Relaxed structures from a DFT study of these cases:
- a Ga dangling bond (backed by three N) with added OH near the interface of SiO2 on the polar faces of GaN
- a Ga dangling bond (backed by three N) near the interface of SiO2 on the polar faces of GaN

They can include metastable forms and reference structures, such as a clean host or a free molecule. Learned potentials proposed many of the starting structures, and made any amorphous part.

A periodic cell (Ga79H6N75O74Si33, charge +2), relaxed in r2SCAN:
267
Lattice="11.4786 0 0 -0.4415 11.4701 0 0.483 -0.349 25.1699" pbc="T T T"
N 2.28 8.869 0.438
N 8.443 7.226 0.491
N 4.575 11.129 0.602
N 9.357 4.206 0.702
N 6.228 4.907 0.746
N 3.205 5.756 0.718
N 0.098 6.502 0.711
N 5.391 8.028 0.682
N 1.867 0.48 0.85
N 0.989 3.493 0.85
N 10.688 9.583 0.824
N 7.701 10.365 0.827
N 10.292 1.21 0.904
N 7.172 1.946 0.893
N 4.085 2.746 0.961
Ga 10.23 7.755 1.238
Ga 4.052 9.364 1.211
Ga 3.699 0.903 1.335
Ga 7.994 5.462 1.256
Ga 1.856 7.083 1.257
Ga 7.179 8.563 1.31
Ga 1.005 10.11 1.315
Ga 6.742 0.129 1.37
Ga 8.953 2.454 1.423
Ga 2.74 4.022 1.435
Ga 11.099 4.764 1.353
Ga 4.976 6.228 1.374
Ga 0.542 1.727 1.489
Ga 5.857 3.211 1.518
Ga 9.429 10.909 1.478
N 1.873 7.067 3.249
N 10.223 7.798 3.239
N 4.067 9.337 3.222
N 6.726 0.142 3.337
N 3.659 0.916 3.325
N 11.12 4.748 3.319
N 8.028 5.523 3.256
N 4.96 6.28 3.321
N 7.161 8.556 3.275
N 0.998 10.091 3.282
N 0.559 1.703 3.415
N 8.921 2.462 3.382
N 5.842 3.219 3.437
N 2.744 4.004 3.372
N 9.387 10.866 3.409
Ga 0.095 6.547 3.897
Ga 8.481 7.286 3.933
Ga 5.39 8.071 3.93
Ga 2.326 8.833 3.929
Ga 10.716 9.562 3.936
Ga 1.893 0.4 3.951
Ga 10.261 1.192 4.004
Ga 7.162 1.919 4.001
Ga 4.06 2.702 4.002
Ga 0.977 3.498 3.99
Ga 9.345 4.264 3.952
Ga 6.289 5.022 3.988
Ga 3.191 5.796 3.955
Ga 7.606 10.333 3.964
Ga 4.52 11.099 3.954
N 1.874 0.409 5.905
N 10.251 1.192 5.949
N 7.134 1.938 5.941
N 0.975 3.491 5.925
N 9.331 4.275 5.907
N 6.268 5.034 5.945
N 3.196 5.794 5.91
N 0.095 6.551 5.876
N 8.472 7.307 5.902
N 5.394 8.07 5.915
N 2.322 8.845 5.897
N 10.716 9.586 5.893
N 7.594 10.343 5.925
N 4.513 11.112 5.924
N 4.05 2.724 5.958
Ga 0.561 1.694 6.542
Ga 8.899 2.478 6.523
Ga 11.112 4.757 6.512
Ga 1.866 7.062 6.524
Ga 10.236 7.822 6.534
Ga 9.372 10.851 6.527
Ga 6.718 0.154 6.576
Ga 3.626 0.923 6.56
Ga 5.829 3.244 6.569
Ga 2.725 4.026 6.568
Ga 8.019 5.546 6.6
Ga 4.943 6.299 6.607
Ga 7.153 8.571 6.589
Ga 4.079 9.338 6.583
Ga 0.989 10.112 6.556
N 8.876 2.475 8.446
N 11.105 4.724 8.447
N 6.726 0.162 8.537
N 3.627 0.937 8.511
N 0.571 1.681 8.485
N 5.822 3.259 8.52
N 2.697 4.048 8.517
N 1.872 7.065 8.468
N 10.231 7.837 8.488
N 1 10.127 8.52
N 9.385 10.845 8.469
N 8.003 5.553 8.569
N 4.932 6.295 8.592
N 7.162 8.573 8.564
N 4.09 9.34 8.562
Ga 10.235 1.203 8.998
Ga 0.09 6.519 9.007
Ga 4.032 2.755 9.091
Ga 9.339 4.233 9.113
Ga 2.296 8.829 9.145
Ga 1.886 0.429 9.217
Ga 7.138 1.967 9.157
Ga 0.95 3.461 9.158
Ga 3.153 5.803 9.245
Ga 8.503 7.319 9.242
Ga 5.419 8.058 9.249
Ga 10.726 9.607 9.164
Ga 7.64 10.366 9.18
Ga 4.512 11.153 9.159
Ga 6.243 5.011 9.27
N 10.188 1.237 10.87
N 0.073 6.483 10.875
N 3.966 2.818 10.976
N 9.318 4.209 11.027
N 7.096 1.978 11.109
N 0.888 3.412 11.126
N 2.303 8.828 11.101
N 10.776 9.623 11.145
N 7.702 10.395 11.127
N 4.497 11.172 11.145
N 1.915 0.455 11.226
N 3.097 5.839 11.236
N 8.538 7.328 11.243
N 6.206 5.001 11.283
N 5.432 8.088 11.27
Ga 11.073 4.758 11.617
Ga 4.054 9.374 11.562
Ga 9.497 10.972 11.646
Ga 6.756 0.185 11.747
Ga 0.41 1.589 11.682
Ga 8.89 2.449 11.697
Ga 1.685 7.099 11.725
Ga 10.392 7.794 11.699
Ga 3.709 1.084 11.772
Ga 5.7 3.156 11.774
Ga 2.641 3.998 11.825
Ga 8.037 5.492 11.791
Ga 7.236 8.652 11.925
Ga 1.048 10.122 11.943
Ga 4.878 6.303 11.992
O 0.362 7.867 13.04
O 11.064 0.374 13.123
O 4.878 2.034 13.215
H 2.579 3.852 13.343
O 11.103 5.259 13.354
O 6.723 -0.097 13.498
O 9.073 2.036 13.453
O 8.424 5.186 13.507
O 1.833 10.175 13.569
O 7.362 8.952 13.71
O 4.845 6.271 13.804
H 0.228 7.427 13.892
Si 9.947 0.936 14.246
Si 9.812 5.297 14.314
Si 7.162 10.398 14.431
O 3.055 7.981 14.57
O 8.646 11.081 14.639
Si 4.982 2.419 14.83
O 6.15 3.571 14.852
Si 2.524 9.508 14.861
O 3.836 10.425 15.019
Si 3.898 6.652 15.06
O 9.812 6.709 15.164
O 3.526 2.955 15.293
O 2.757 5.494 15.269
O 9.939 4.102 15.359
O 10.695 1.582 15.515
O 5.395 1.192 15.781
O 0.964 3.5 15.79
O 6.319 10.359 15.821
Si 2.489 4.03 15.931
O 7.501 5.798 15.934
Si 10.912 3.081 16.119
Si 6.856 4.292 16.142
Si 4.877 11.063 16.064
O 1.623 9.478 16.189
Si 8.691 6.876 16.337
O 4.733 6.872 16.469
O 8.391 8.47 16.553
O 7.872 3.234 16.817
O 10.638 9.861 16.851
O 5.63 4.53 17.179
O 2.734 4.146 17.494
Si 0.64 9.55 17.461
Si 9.154 9.6 17.463
O 4.299 10.761 17.536
O 10.377 3.126 17.658
O 8.267 10.943 17.699
Si 5.314 6.011 17.767
O 9.222 6.393 17.792
Si 8.808 3.138 18.15
O 0.652 8.133 18.271
O 6.684 6.483 18.549
O 1.119 10.746 18.464
Si 2.863 4.886 18.903
O 4.149 5.88 18.877
Si 8.098 0.23 19.025
O 8.519 1.779 18.95
Si 8.195 5.981 18.991
O 9.466 9.101 18.981
Si 4.96 -0.244 19.072
O 8.373 4.371 19.124
O 6.517 0.109 19.174
O 1.556 5.779 19.212
O 4.133 1.129 19.336
Si 1.054 7.266 19.591
O 3.067 3.662 19.918
Si 1.302 -0.142 19.967
O 1.714 1.415 20.149
O 4.088 9.99 20.051
Si 3.197 2.096 20.248
O 2.28 8.036 20.309
Si 9.551 10.042 20.311
O 10.794 11.071 20.328
O 8.628 6.666 20.386
O 8.251 10.986 20.358
O 11.273 7.053 20.609
Si 2.896 9.374 20.968
O 1.751 10.515 21.045
Si 9.821 7.335 21.256
O 9.639 8.932 21.467
O 3.9 2.181 21.703
O 5.404 0.074 22.316
O 3.25 8.977 22.517
Si 4.807 1.48 22.804
O 9.656 6.728 22.786
O 5.735 8.964 23.402
O 4.909 4.467 23.506
O 11.062 4.578 23.546
O 1.112 7.647 23.499
O 9.746 2.23 23.631
O 6.008 2.264 23.58
O 8.359 4.43 23.628
O 2.314 5.035 23.567
O 6.969 6.564 23.648
O 1.117 1.219 23.739
O 7.775 -0.232 23.807
O 4.276 6.903 23.786
O 8.329 8.645 23.786
Si 2.257 8.717 23.785
Ga 5.592 10.697 23.78
O 9.908 10.667 23.822
Ga 0.748 5.901 23.909
Si 8.531 7.057 23.901
O 1.57 10.199 23.886
O 3.711 0.966 23.951
Si 9.78 3.773 24.041
Ga 6.605 4.048 23.959
Ga 10.848 0.908 24.088
Si 3.76 5.386 24.089
Si 5.729 7.561 24.076
Si 8.439 10.176 24.218
Si 2.286 0.275 24.254
H 7.634 1.565 25.036
H 1.483 3.094 24.995
H 11.121 9.358 24.977
H 4.651 2.43 25.116

A periodic cell (Ga79H6N75O74Si33, charge +2), relaxed in r2SCAN:
267
Lattice="11.4786 0 0 -0.4415 11.4701 0 0.483 -0.349 25.1699" pbc="T T T"
N 2.287 8.868 0.444
N 8.45 7.225 0.508
N 4.58 11.135 0.598
N 9.369 4.207 0.712
N 3.207 5.759 0.728
N 0.105 6.503 0.726
N 5.4 8.033 0.689
N 6.236 4.907 0.754
N 10.699 9.586 0.829
N 7.711 10.369 0.837
N 1.879 0.487 0.853
N 10.302 1.21 0.911
N 7.182 1.949 0.897
N 0.998 3.496 0.858
N 4.096 2.751 0.973
Ga 10.24 7.759 1.245
Ga 4.06 9.37 1.204
Ga 3.711 0.909 1.335
Ga 8.001 5.458 1.259
Ga 1.865 7.086 1.263
Ga 7.187 8.567 1.314
Ga 1.017 10.115 1.312
Ga 6.747 0.133 1.362
Ga 8.963 2.453 1.426
Ga 2.749 4.024 1.441
Ga 11.108 4.764 1.361
Ga 4.983 6.227 1.37
Ga 0.552 1.73 1.491
Ga 5.867 3.211 1.521
Ga 9.441 10.91 1.482
N 4.075 9.343 3.222
N 6.737 0.146 3.336
N 3.668 0.92 3.332
N 11.133 4.752 3.333
N 8.044 5.525 3.263
N 4.967 6.283 3.324
N 1.881 7.072 3.262
N 10.236 7.803 3.25
N 7.174 8.56 3.279
N 1.008 10.096 3.287
N 0.571 1.709 3.423
N 8.935 2.465 3.389
N 5.853 3.218 3.444
N 2.753 4.007 3.386
N 9.403 10.87 3.416
Ga 1.901 0.406 3.942
Ga 9.358 4.267 3.949
Ga 3.198 5.801 3.949
Ga 0.103 6.552 3.895
Ga 8.492 7.29 3.926
Ga 5.398 8.078 3.907
Ga 2.335 8.84 3.921
Ga 10.727 9.567 3.934
Ga 7.618 10.342 3.949
Ga 4.532 11.105 3.941
Ga 10.272 1.198 3.999
Ga 7.175 1.923 3.992
Ga 4.071 2.707 3.993
Ga 0.985 3.503 3.992
Ga 6.3 5.025 3.967
N 1.887 0.411 5.91
N 7.159 1.94 5.941
N 0.986 3.492 5.945
N 9.356 4.273 5.917
N 6.287 5.032 5.932
N 3.207 5.795 5.924
N 0.108 6.553 5.895
N 8.49 7.308 5.91
N 5.408 8.076 5.9
N 2.336 8.847 5.906
N 10.732 9.585 5.907
N 7.615 10.352 5.919
N 4.532 11.114 5.924
N 10.272 1.193 5.958
N 4.066 2.723 5.968
Ga 3.643 0.915 6.534
Ga 0.578 1.69 6.531
Ga 8.924 2.476 6.513
Ga 5.855 3.243 6.537
Ga 2.741 4.02 6.545
Ga 11.128 4.762 6.511
Ga 1.878 7.067 6.511
Ga 10.252 7.821 6.527
Ga 7.168 8.58 6.548
Ga 1.007 10.114 6.539
Ga 9.391 10.854 6.511
Ga 6.74 0.157 6.553
Ga 8.037 5.537 6.57
Ga 4.973 6.302 6.557
Ga 4.099 9.339 6.557
N 8.908 2.479 8.45
N 6.751 0.167 8.528
N 3.642 0.925 8.506
N 0.593 1.682 8.507
N 5.85 3.257 8.506
N 2.717 4.036 8.54
N 11.125 4.742 8.483
N 1.883 7.073 8.487
N 10.244 7.836 8.523
N 7.169 8.592 8.533
N 1.017 10.137 8.531
N 9.405 10.854 8.474
N 8.015 5.537 8.553
N 4.975 6.301 8.555
N 4.108 9.341 8.557
Ga 10.25 1.207 8.996
Ga 4.076 2.732 9.019
Ga 0.107 6.532 9.023
Ga 7.166 1.97 9.128
Ga 0.942 3.462 9.11
Ga 9.348 4.237 9.104
Ga 3.209 5.824 9.133
Ga 2.318 8.849 9.121
Ga 10.739 9.627 9.126
Ga 4.542 11.155 9.121
Ga 1.907 0.433 9.21
Ga 6.26 5.009 9.236
Ga 8.464 7.313 9.158
Ga 5.442 8.063 9.202
Ga 7.656 10.373 9.155
N 10.233 1.236 10.879
N 4.024 2.777 10.944
N 9.344 4.218 11.034
N 0.099 6.529 10.956
N 7.131 1.982 11.091
N 2.344 8.835 11.104
N 7.729 10.396 11.114
N 4.533 11.173 11.121
N 0.92 3.423 11.22
N 3.187 5.812 11.172
N 8.471 7.315 11.18
N 5.456 8.075 11.238
N 10.802 9.61 11.18
N 1.95 0.447 11.274
N 6.218 4.993 11.275
Ga 2.7 4.007 11.395
Ga 10.271 7.812 11.422
Ga 4.113 9.374 11.495
Ga 11.066 4.771 11.638
Ga 1.817 7.071 11.631
Ga 6.797 0.188 11.716
Ga 0.431 1.556 11.722
Ga 8.922 2.442 11.684
Ga 9.509 10.973 11.655
Ga 3.76 1.06 11.765
Ga 5.758 3.15 11.754
Ga 8.044 5.473 11.761
Ga 7.234 8.668 11.905
Ga 1.089 10.111 11.934
Ga 4.946 6.308 11.986
O 11.034 0.346 13.151
O 4.872 2.066 13.188
O 9.065 2.039 13.448
O 11.033 5.288 13.402
O 1.16 7.098 13.395
O 6.69 -0.054 13.471
O 8.363 5.229 13.502
H 0.525 6.295 13.581
O 7.317 8.977 13.692
O 1.544 9.878 13.66
O 4.785 6.375 13.8
H 1.779 7.317 14.133
Si 9.909 0.928 14.259
Si 9.708 5.316 14.358
Si 7.095 10.42 14.413
O 8.574 11.104 14.673
Si 4.921 2.452 14.802
O 6.076 3.607 14.885
O 3.047 8.018 14.855
O 3.668 10.565 14.94
Si 2.418 9.546 14.96
O 3.417 2.988 15.127
Si 3.927 6.651 15.142
O 2.75 5.499 15.244
O 9.741 6.701 15.224
O 9.866 4.08 15.347
O 10.684 1.584 15.51
O 5.303 1.238 15.775
O 0.901 3.561 15.779
O 6.181 10.358 15.759
Si 2.444 4.038 15.91
O 7.46 5.749 15.995
Si 4.763 11.103 16.021
Si 10.86 3.084 16.119
Si 6.82 4.245 16.201
O 1.574 9.599 16.308
Si 8.627 6.853 16.403
O 4.763 6.778 16.539
O 8.294 8.437 16.607
O 7.843 3.166 16.824
O 10.54 9.851 16.855
O 5.623 4.443 17.277
O 2.759 4.11 17.458
Si 0.527 9.593 17.528
Si 9.066 9.584 17.491
O 4.198 10.776 17.489
O 10.34 3.107 17.659
O 8.143 10.902 17.705
O 9.182 6.371 17.845
Si 5.297 5.923 17.862
Si 8.773 3.084 18.168
O 0.577 8.159 18.298
O 0.942 10.8 18.534
O 6.653 6.42 18.635
Si 2.789 4.839 18.895
O 4.102 5.801 18.934
Si 4.848 -0.238 19.041
Si 7.993 0.194 19.037
O 8.489 1.725 18.963
O 9.421 9.113 19.005
O 6.405 0.132 19.145
O 8.345 4.316 19.139
O 1.483 5.765 19.106
Si 8.175 5.929 19.051
O 4.003 1.123 19.296
Si 1.013 7.245 19.576
O 2.893 3.613 19.911
O 3.974 9.993 20.006
Si 1.186 -0.167 20.075
O 1.665 1.356 20.332
Si 3.135 2.07 20.299
O 2.283 7.955 20.271
O 8.621 6.606 20.437
Si 9.458 10.033 20.356
O 8.119 10.926 20.366
O 10.667 11.101 20.434
O 11.255 7.033 20.621
Si 2.837 9.315 20.954
O 1.616 10.371 21.058
Si 9.809 7.307 21.29
O 9.582 8.9 21.481
O 3.973 2.218 21.669
O 5.337 0.05 22.32
O 3.235 8.917 22.483
Si 4.836 1.49 22.807
O 9.667 6.718 22.819
O 5.734 8.964 23.403
O 4.906 4.462 23.526
O 1.094 7.664 23.523
O 6.054 2.241 23.581
O 9.753 2.233 23.637
O 8.36 4.433 23.649
O 11.069 4.579 23.556
O 2.317 5.056 23.568
O 1.114 1.209 23.738
O 6.971 6.568 23.654
O 7.783 -0.241 23.803
O 4.276 6.913 23.806
O 8.336 8.638 23.808
Si 2.27 8.711 23.786
Ga 5.597 10.705 23.756
O 9.913 10.661 23.826
Ga 0.75 5.908 23.925
Si 8.531 7.049 23.926
O 1.638 10.216 23.88
O 3.697 1.05 23.952
Ga 6.599 4.014 23.962
Ga 10.848 0.904 24.095
Si 9.785 3.775 24.052
Si 3.768 5.39 24.095
Si 5.733 7.564 24.082
Si 8.444 10.172 24.229
Si 2.307 0.297 24.256
H 7.634 1.575 25.039
H 1.493 3.1 25.003
H 11.127 9.357 24.981
H 4.654 2.435 25.126

A periodic cell (Ga79H6N75O74Si33, charge +2), relaxed in r2SCAN:
267
Lattice="11.4786 0 0 -0.4415 11.4701 0 0.483 -0.349 25.1699" pbc="T T T"
N 2.293 8.871 0.442
N 8.453 7.228 0.512
N 4.586 11.137 0.599
N 9.373 4.209 0.713
N 3.212 5.761 0.729
N 0.109 6.506 0.726
N 5.404 8.035 0.69
N 6.24 4.909 0.754
N 10.704 9.588 0.83
N 7.715 10.372 0.839
N 1.883 0.488 0.854
N 10.307 1.212 0.912
N 7.187 1.951 0.898
N 1.003 3.498 0.859
N 4.1 2.753 0.974
Ga 10.244 7.761 1.245
Ga 4.064 9.373 1.203
Ga 3.715 0.91 1.335
Ga 8.005 5.46 1.259
Ga 1.87 7.088 1.261
Ga 7.191 8.57 1.315
Ga 1.022 10.116 1.312
Ga 6.751 0.135 1.363
Ga 8.968 2.455 1.426
Ga 2.754 4.026 1.441
Ga 11.113 4.766 1.361
Ga 4.987 6.229 1.369
Ga 0.557 1.731 1.492
Ga 5.872 3.213 1.521
Ga 9.446 10.913 1.484
N 4.08 9.345 3.222
N 6.742 0.148 3.338
N 3.673 0.922 3.333
N 11.139 4.753 3.333
N 8.049 5.526 3.264
N 4.972 6.284 3.323
N 1.886 7.074 3.262
N 10.241 7.804 3.252
N 7.179 8.563 3.281
N 1.013 10.098 3.288
N 0.576 1.71 3.424
N 8.941 2.467 3.39
N 5.858 3.22 3.445
N 2.758 4.008 3.386
N 9.408 10.872 3.419
Ga 1.906 0.408 3.943
Ga 9.363 4.269 3.949
Ga 3.203 5.803 3.948
Ga 0.109 6.554 3.895
Ga 8.497 7.291 3.926
Ga 5.402 8.079 3.907
Ga 2.34 8.842 3.921
Ga 10.732 9.568 3.935
Ga 7.623 10.344 3.95
Ga 4.536 11.107 3.941
Ga 10.278 1.2 4.002
Ga 7.181 1.925 3.993
Ga 4.075 2.708 3.993
Ga 0.99 3.504 3.992
Ga 6.305 5.027 3.966
N 1.892 0.413 5.912
N 7.166 1.942 5.943
N 0.991 3.492 5.946
N 9.362 4.274 5.917
N 6.293 5.033 5.93
N 3.213 5.796 5.923
N 0.114 6.554 5.896
N 8.495 7.309 5.911
N 5.413 8.078 5.899
N 2.342 8.85 5.907
N 10.738 9.587 5.91
N 7.621 10.354 5.92
N 4.537 11.116 5.926
N 10.279 1.195 5.962
N 4.071 2.724 5.968
Ga 3.647 0.916 6.535
Ga 0.585 1.691 6.537
Ga 8.931 2.478 6.516
Ga 5.86 3.245 6.536
Ga 2.746 4.021 6.544
Ga 11.134 4.762 6.511
Ga 1.885 7.069 6.509
Ga 10.258 7.823 6.527
Ga 7.173 8.582 6.546
Ga 1.013 10.116 6.541
Ga 9.396 10.856 6.513
Ga 6.746 0.158 6.553
Ga 8.043 5.537 6.57
Ga 4.979 6.303 6.555
Ga 4.105 9.34 6.558
N 6.757 0.169 8.528
N 3.644 0.925 8.51
N 0.602 1.682 8.518
N 8.917 2.481 8.454
N 5.854 3.259 8.504
N 2.721 4.036 8.538
N 11.131 4.741 8.482
N 1.893 7.076 8.484
N 10.249 7.837 8.523
N 7.173 8.594 8.531
N 1.023 10.139 8.537
N 9.411 10.857 8.477
N 8.022 5.536 8.553
N 4.982 6.301 8.551
N 4.115 9.342 8.558
Ga 10.257 1.208 9.003
Ga 4.081 2.733 9.018
Ga 0.116 6.532 9.013
Ga 7.171 1.974 9.124
Ga 0.949 3.465 9.117
Ga 9.356 4.239 9.11
Ga 3.217 5.822 9.129
Ga 2.326 8.852 9.122
Ga 10.745 9.629 9.127
Ga 4.548 11.157 9.121
Ga 1.914 0.431 9.221
Ga 6.265 5.01 9.236
Ga 8.466 7.314 9.154
Ga 5.448 8.061 9.202
Ga 7.661 10.373 9.154
N 10.242 1.234 10.888
N 4.028 2.776 10.941
N 0.113 6.532 10.942
N 9.355 4.222 11.041
N 7.138 1.988 11.085
N 2.354 8.842 11.108
N 7.734 10.396 11.113
N 4.538 11.174 11.119
N 0.924 3.425 11.238
N 3.195 5.807 11.159
N 8.471 7.319 11.174
N 5.462 8.069 11.239
N 10.809 9.606 11.185
N 1.96 0.441 11.321
N 6.223 4.995 11.27
Ga 2.708 4.006 11.403
Ga 10.273 7.805 11.398
Ga 4.128 9.372 11.492
Ga 11.074 4.786 11.65
Ga 1.836 7.066 11.615
Ga 6.805 0.194 11.704
Ga 0.433 1.558 11.738
Ga 8.927 2.445 11.683
Ga 9.512 10.97 11.662
Ga 3.779 1.067 11.78
Ga 5.764 3.157 11.75
Ga 8.047 5.477 11.761
Ga 7.236 8.67 11.909
Ga 1.094 10.103 11.95
Ga 4.947 6.302 12
O 11.007 0.319 13.168
O 4.875 2.087 13.184
O 9.053 2.034 13.445
O 11.023 5.39 13.385
O 1.318 7.074 13.425
O 6.67 -0.03 13.457
O 8.36 5.263 13.505
H 0.549 6.407 13.596
H 1.153 8.008 13.725
O 7.293 8.998 13.693
O 1.441 9.627 13.699
O 4.76 6.304 13.802
Si 9.884 0.925 14.271
Si 9.71 5.354 14.355
Si 7.048 10.438 14.415
O 8.523 11.125 14.709
Si 4.913 2.503 14.792
O 6.091 3.631 14.87
O 3.297 8.154 14.905
O 3.515 10.734 14.907
Si 2.44 9.524 14.993
O 3.417 3.07 15.087
Si 3.939 6.681 15.154
O 9.741 6.723 15.241
O 9.883 4.092 15.311
O 2.73 5.575 15.329
O 10.685 1.594 15.498
O 6.073 10.368 15.72
O 5.281 1.294 15.778
O 0.905 3.584 15.76
Si 2.44 4.087 15.916
O 7.471 5.745 16.003
Si 4.68 11.161 15.988
Si 10.868 3.099 16.099
Si 6.83 4.242 16.199
O 1.573 9.536 16.326
Si 8.621 6.857 16.416
O 4.81 6.747 16.543
O 8.269 8.438 16.607
O 7.864 3.159 16.799
O 10.533 9.832 16.843
O 5.646 4.412 17.291
O 2.749 4.066 17.471
Si 0.513 9.571 17.535
Si 9.055 9.581 17.48
O 4.131 10.809 17.459
O 10.348 3.116 17.64
O 8.131 10.898 17.679
Si 5.306 5.896 17.867
O 9.182 6.381 17.857
Si 8.782 3.077 18.15
O 0.553 8.149 18.32
O 0.923 10.793 18.526
O 6.655 6.396 18.655
O 8.487 1.715 18.94
Si 2.783 4.821 18.895
O 4.102 5.773 18.93
Si 4.822 -0.23 19.013
Si 7.976 0.189 19.01
O 9.408 9.114 18.995
O 6.387 0.121 19.096
O 8.358 4.304 19.128
O 1.479 5.755 19.101
Si 8.18 5.917 19.059
O 3.998 1.137 19.295
Si 1.013 7.23 19.584
O 2.87 3.61 19.931
O 3.952 10.002 19.984
Si 1.17 -0.179 20.07
O 1.66 1.339 20.337
Si 3.123 2.067 20.305
O 2.292 7.94 20.265
Si 9.439 10.03 20.346
O 8.096 10.921 20.344
O 8.63 6.585 20.448
O 10.648 11.1 20.428
O 11.264 7.026 20.641
Si 2.83 9.309 20.941
O 1.591 10.344 21.048
Si 9.812 7.303 21.295
O 9.567 8.895 21.47
O 3.963 2.212 21.675
O 5.342 0.051 22.318
O 3.236 8.921 22.472
Si 4.837 1.49 22.806
O 9.674 6.724 22.829
O 5.734 8.967 23.404
O 4.91 4.467 23.525
O 1.1 7.665 23.522
O 6.056 2.243 23.579
O 9.758 2.233 23.639
O 8.364 4.432 23.649
O 11.074 4.58 23.557
O 2.32 5.057 23.57
O 1.12 1.211 23.74
O 6.975 6.57 23.656
O 7.788 -0.238 23.805
O 4.278 6.916 23.806
O 8.336 8.642 23.812
Si 2.276 8.713 23.78
Ga 5.602 10.709 23.756
O 9.917 10.662 23.827
Ga 0.753 5.911 23.922
Si 8.534 7.054 23.93
O 1.644 10.217 23.878
O 3.705 1.046 23.957
Ga 6.603 4.014 23.961
Ga 10.854 0.905 24.096
Si 9.789 3.776 24.052
Si 3.771 5.393 24.094
Si 5.736 7.567 24.082
Si 8.448 10.176 24.231
Si 2.313 0.297 24.258
H 7.639 1.577 25.04
H 1.497 3.102 25.003
H 11.132 9.358 24.982
H 4.659 2.436 25.127
